Relaxed structures: R-3c AlF3(10-11) on R-3 CaPdF6(01-12)

4 cells of AlF3(10-11) on 3 of CaPdF6(01-12), with [01-1-1] along [2-1-10]; the film is strained by +3.9% and −0.9% in the plane and −0.2% along its normal. The learned potential PET-MAD placed the film on the substrate, for up to three pairs of terminations. DFT then relaxed up to 6 Å on each side of the interface, with the rest of the substrate held and the rest of the film rigid, and the same atoms of each slab alone.

The strained slab of R-3c AlF3(10-11) alone (40 Al and 120 F atoms), relaxed in r2SCAN+rVV10:
160
Lattice="5.058 0 0 0 17.1128 0 0 0 33.6" pbc="T T F"
F 1.828 4.239 6.526
F 1.83 12.794 6.527
F 4.768 0.412 6.632
F 4.77 8.969 6.635
F 3.966 6.741 7.822
F 3.964 15.3 7.809
Al 4.131 8.422 8.047
Al 4.13 16.98 8.045
Al 1.605 4.593 8.082
Al 1.606 13.15 8.082
F 4.103 1.739 8.634
F 1.515 6.206 8.611
F 4.098 10.293 8.637
F 1.517 14.764 8.608
F 0.16 3.997 8.811
F 0.159 12.557 8.811
F 2.568 8.472 8.938
F 2.565 17.032 8.933
F 2.736 3.848 9.151
F 2.737 12.407 9.152
F 0.164 8.221 9.434
F 0.167 16.784 9.431
Al 4.178 2.954 9.884
Al 4.178 11.511 9.884
Al 1.633 7.379 9.988
Al 1.633 15.938 9.985
F 0.606 2.229 10.598
F 3.103 6.52 10.591
F 0.603 10.779 10.598
F 3.105 15.078 10.588
F 0.61 6.246 10.945
F 0.606 14.808 10.942
F 3.111 2.005 10.951
F 3.113 10.56 10.951
F 4.177 4.258 11.181
F 4.171 12.817 11.179
F 1.677 8.52 11.357
F 1.674 17.08 11.354
Al 1.666 1.658 11.949
Al 4.193 5.92 11.917
Al 1.667 10.213 11.948
Al 4.192 14.478 11.917
F 1.69 3.351 12.555
F 4.228 7.616 12.553
F 1.691 11.905 12.557
F 4.229 16.174 12.55
F 0.188 1.346 12.925
F 2.717 5.624 12.925
F 0.188 9.902 12.925
F 2.717 14.181 12.925
F 2.732 1.074 13.278
F 0.203 5.353 13.278
F 2.732 9.631 13.278
F 0.203 13.909 13.278
Al 4.238 0.251 13.907
Al 1.709 4.529 13.907
Al 4.238 8.807 13.907
Al 1.709 13.085 13.907
F 3.223 3.714 14.537
F 0.694 7.993 14.537
F 3.223 12.271 14.537
F 0.694 16.549 14.537
F 0.706 3.416 14.874
F 3.235 7.695 14.874
F 0.706 11.973 14.874
F 3.235 16.251 14.874
F 4.244 1.448 15.259
F 1.715 5.726 15.259
F 4.244 10.004 15.259
F 1.715 14.282 15.259
Al 4.307 3.144 15.873
Al 1.778 7.422 15.873
Al 4.307 11.701 15.873
Al 1.778 15.979 15.873
F 1.804 0.567 16.483
F 4.333 4.845 16.483
F 1.804 9.123 16.483
F 4.333 13.402 16.483
F 2.847 2.845 16.858
F 0.318 7.123 16.858
F 2.847 11.402 16.858
F 0.318 15.68 16.858
F 0.333 2.574 17.212
F 2.862 6.852 17.212
F 0.333 11.13 17.212
F 2.862 15.408 17.212
Al 1.839 1.75 17.841
Al 4.368 6.028 17.841
Al 1.839 10.307 17.841
Al 4.368 14.585 17.841
F 3.353 0.936 18.47
F 0.824 5.214 18.47
F 3.353 9.492 18.47
F 0.824 13.77 18.47
F 0.836 0.638 18.808
F 3.365 4.916 18.808
F 0.836 9.194 18.808
F 3.365 13.472 18.808
F 1.845 2.947 19.192
F 4.374 7.225 19.192
F 1.845 11.503 19.192
F 4.374 15.781 19.192
Al 4.437 0.365 19.806
Al 1.908 4.644 19.806
Al 4.437 8.922 19.806
Al 1.908 13.2 19.806
F 4.463 2.066 20.416
F 1.934 6.345 20.416
F 4.463 10.623 20.416
F 1.934 14.901 20.416
F 2.977 0.066 20.792
F 0.448 4.345 20.792
F 2.977 8.623 20.792
F 0.448 12.901 20.792
F 2.992 4.073 21.145
F 0.463 8.351 21.145
F 2.992 12.63 21.145
F 0.463 16.908 21.145
Al 4.455 3.236 21.787
Al 1.964 7.535 21.765
Al 4.455 11.793 21.787
Al 1.964 16.091 21.765
F 0.85 2.396 22.448
F 3.491 6.712 22.353
F 0.85 10.953 22.448
F 3.491 15.269 22.353
F 3.345 2.227 22.788
F 0.997 6.391 22.768
F 3.345 10.784 22.788
F 0.997 14.948 22.768
F 2.001 0.137 23.143
F 4.536 4.452 23.138
F 2.001 8.693 23.143
F 4.536 13.008 23.138
Al 4.548 6.158 23.689
Al 4.548 14.714 23.689
Al 1.879 1.81 23.822
Al 1.879 10.366 23.822
F 4.653 7.796 24.327
F 4.653 16.352 24.327
F 1.849 3.533 24.49
F 1.849 12.089 24.49
F 3.079 5.763 24.632
F 3.079 14.32 24.632
F 0.442 1.438 24.763
F 0.442 9.995 24.763
F 3.03 1.458 25.151
F 0.463 5.615 25.194
F 3.03 10.014 25.151
F 0.463 14.171 25.194
Al 1.962 4.875 25.573
Al 1.962 13.431 25.573
Al 4.219 0.281 25.76
Al 4.219 8.838 25.76
F 3.04 7.715 26.235
F 3.04 16.272 26.235
F 0.091 0.544 27.097
F 2.434 4.463 27.068
F 0.091 9.101 27.097
F 2.434 13.019 27.068
